Relaxed surfaces of Mn3Ir5 (Cmmm)

Miller indices refer to the conventional cell with roughly a = 7.5 Å, b = 7.7 Å, c = 3.8 Å. A slab's termination, or an adsorbate's site, needn't be the most stable one. Unless it was free, the lattice is the bulk crystal's, which may come from another functional.

A (111) slab (15 Ir and 9 Mn atoms, net moment 7.8 μB), relaxed in RPBE with the first 14 atoms held:
24
Lattice="5.3883 0 0 0.1499 6.6239 0 0 0 22.9554" pbc="T T F"
Mn 3.997 4.491 6
Ir 1.254 4.477 6.061
Ir 2.64 2.315 6.736
Ir 5.311 2.294 6.77
Mn 1.265 0.085 7.449
Ir 3.95 0.106 7.435
Ir 2.694 4.488 8.275
Mn 5.388 4.488 8.275
Mn 3.979 2.252 9.045
Ir 1.283 2.294 9.075
Ir 2.619 0.054 9.843
Ir 5.313 0.054 9.843
Ir 4.105 4.439 10.611
Mn 1.409 4.481 10.64
Mn 5.395 2.246 11.362
Ir 2.687 2.279 11.372
Mn 3.999 0.021 12.131
Ir 1.281 0.026 12.172
Ir 5.479 4.382 12.957
Ir 2.755 4.472 13.043
Ir 4.107 2.19 13.653
Mn 1.407 2.274 13.717
Ir 2.712 0.109 14.402
Mn 5.382 0.011 14.474

A (111) slab with H added as an adsorbate (1 H, 15 Ir and 9 Mn atoms, net moment 7.8 μB), relaxed in RPBE with the first 14 atoms held:
25
Lattice="5.3883 0 0 0.1499 6.6239 0 0 0 22.9554" pbc="T T F"
Mn 5.374 0.008 5.961
Ir 2.695 0.098 6.026
Mn 1.398 2.268 6.712
Ir 4.096 2.186 6.767
Ir 2.748 4.46 7.408
Ir 5.47 4.379 7.486
Ir 1.278 0.012 8.277
Mn 3.979 0.008 8.275
Ir 2.694 2.244 9.045
Mn 5.388 2.244 9.045
Ir 4.105 4.439 9.845
Mn 1.409 4.481 9.815
Ir 2.619 0.054 10.613
Ir 5.313 0.054 10.613
Ir 1.272 2.29 11.341
Mn 3.979 2.267 11.39
Ir 2.69 4.518 12.178
Mn 5.37 4.494 12.155
Mn 1.245 0.073 13.024
Ir 3.92 0.113 12.993
Ir 5.292 2.281 13.636
Ir 2.627 2.325 13.69
Ir 1.196 4.442 14.415
Mn 3.983 4.508 14.454
H 0.135 4.959 15.616

A (221) slab with O2H added as an adsorbate (1 H, 40 Ir, 24 Mn and 2 O atoms, net moment 23.3 μB), relaxed in r2SCAN with the first 32 atoms held:
67
Lattice="-10.7028 0 0 5.1694 -9.3731 0 0 0 20.965" pbc="T T F"
Mn -6.759 -5.523 5.908
Mn -1.408 -5.523 5.908
Mn -5.353 -3.149 5.861
Mn -0.002 -3.149 5.861
Mn -9.311 -0.767 5.884
Mn -3.96 -0.767 5.884
Ir -5.454 -7.842 5.997
Ir -2.792 -7.839 5.99
Ir -0.103 -7.842 5.997
Ir 2.559 -7.839 5.99
Ir -4.048 -5.497 6
Ir 1.303 -5.497 6
Ir -8.019 -3.145 5.984
Ir -2.667 -3.145 5.984
Ir -6.669 -0.805 6.014
Ir -1.318 -0.805 6.014
Mn -4.13 -7.023 8.115
Mn 1.221 -7.023 8.115
Ir -8.109 -4.669 8.13
Ir -2.758 -4.669 8.13
Mn -6.761 -2.355 8.147
Mn -1.41 -2.355 8.147
Ir -4.087 -2.332 8.134
Ir 1.264 -2.332 8.134
Mn -5.357 -0.003 8.125
Mn -0.005 -0.003 8.125
Ir -2.86 -9.368 8.165
Ir 2.492 -9.368 8.165
Ir -6.787 -7.041 8.174
Ir -1.436 -7.041 8.174
Ir -5.434 -4.69 8.164
Ir -0.083 -4.69 8.164
Ir -4.27 -8.556 10.305
Mn -1.589 -8.568 10.34
Ir 1.066 -8.543 10.272
Mn -5.537 -6.197 10.325
Ir -2.86 -6.219 10.289
Mn -0.185 -6.209 10.327
Ir 2.489 -6.217 10.292
Ir -6.826 -3.87 10.336
Mn -4.125 -3.852 10.297
Ir -1.432 -3.877 10.35
Mn 1.236 -3.844 10.34
Ir -5.458 -1.52 10.293
Ir -0.112 -1.517 10.281
Mn 3.763 -8.567 10.35
Ir -8.149 -1.555 10.388
Ir -2.771 -1.527 10.355
Ir -5.611 -7.692 12.432
Ir -4.218 -5.413 12.436
Ir 1.08 -5.429 12.41
Ir -0.259 -7.753 12.456
Ir 2.43 -7.771 12.454
Ir -2.914 -7.744 12.471
Ir -2.909 -3.109 12.467
Ir -6.784 -0.68 12.464
Ir -1.512 -0.689 12.53
Mn -6.938 -5.461 12.554
Mn -1.588 -5.459 12.58
Ir -8.141 -3.096 12.562
Mn -5.516 -3.059 12.566
Mn -9.429 -0.671 12.592
Mn -4.111 -0.701 12.555
Mn -0.198 -3.099 12.662
O -0.092 -1.462 13.675
O -8.438 -3.257 14.509
H -7.866 -2.645 14.989

A (221) slab with O2H added as an adsorbate (1 H, 40 Ir, 24 Mn and 2 O atoms, net moment 22.7 μB), relaxed in r2SCAN with the first 32 atoms held:
67
Lattice="-10.7028 0 0 5.1694 -9.3731 0 0 0 20.965" pbc="T T F"
Mn -6.759 -5.523 5.908
Mn -1.408 -5.523 5.908
Mn -5.353 -3.149 5.861
Mn -0.002 -3.149 5.861
Mn -9.311 -0.767 5.884
Mn -3.96 -0.767 5.884
Ir -5.454 -7.842 5.997
Ir -2.792 -7.839 5.99
Ir -0.103 -7.842 5.997
Ir 2.559 -7.839 5.99
Ir -4.048 -5.497 6
Ir 1.303 -5.497 6
Ir -8.019 -3.145 5.984
Ir -2.667 -3.145 5.984
Ir -6.669 -0.805 6.014
Ir -1.318 -0.805 6.014
Mn -4.13 -7.023 8.115
Mn 1.221 -7.023 8.115
Ir -8.109 -4.669 8.13
Ir -2.758 -4.669 8.13
Mn -6.761 -2.355 8.147
Mn -1.41 -2.355 8.147
Ir -4.087 -2.332 8.134
Ir 1.264 -2.332 8.134
Mn -5.357 -0.003 8.125
Mn -0.005 -0.003 8.125
Ir -2.86 -9.368 8.165
Ir 2.492 -9.368 8.165
Ir -6.787 -7.041 8.174
Ir -1.436 -7.041 8.174
Ir -5.434 -4.69 8.164
Ir -0.083 -4.69 8.164
Mn 3.749 -8.555 10.343
Ir -4.263 -8.53 10.299
Ir 1.058 -8.532 10.286
Mn -5.542 -6.207 10.325
Ir -2.848 -6.213 10.329
Ir 2.462 -6.182 10.31
Ir -6.8 -3.873 10.327
Mn -4.127 -3.845 10.304
Mn 1.229 -3.849 10.309
Ir -8.128 -1.528 10.32
Ir -5.452 -1.51 10.299
Ir -2.778 -1.527 10.317
Ir -0.091 -1.539 10.34
Mn -1.594 -8.556 10.355
Mn -0.186 -6.207 10.365
Ir -1.448 -3.888 10.359
Ir -5.627 -7.733 12.441
Ir -4.304 -5.343 12.426
Ir -3.022 -7.759 12.549
Ir -0.224 -7.769 12.54
Ir 2.409 -7.737 12.453
Ir 1.215 -5.386 12.483
Ir -8.195 -3.032 12.468
Ir -2.926 -3.028 12.455
Mn -9.489 -0.659 12.528
Ir -6.836 -0.735 12.463
Mn -4.138 -0.658 12.525
Ir -1.506 -0.695 12.462
Mn -6.942 -5.439 12.561
Mn -5.54 -3.037 12.609
Mn -0.182 -2.972 12.6
Mn -1.673 -5.397 12.703
O -1.639 -6.997 13.767
O -0.291 -4.494 13.885
H -0.178 -4.614 14.832
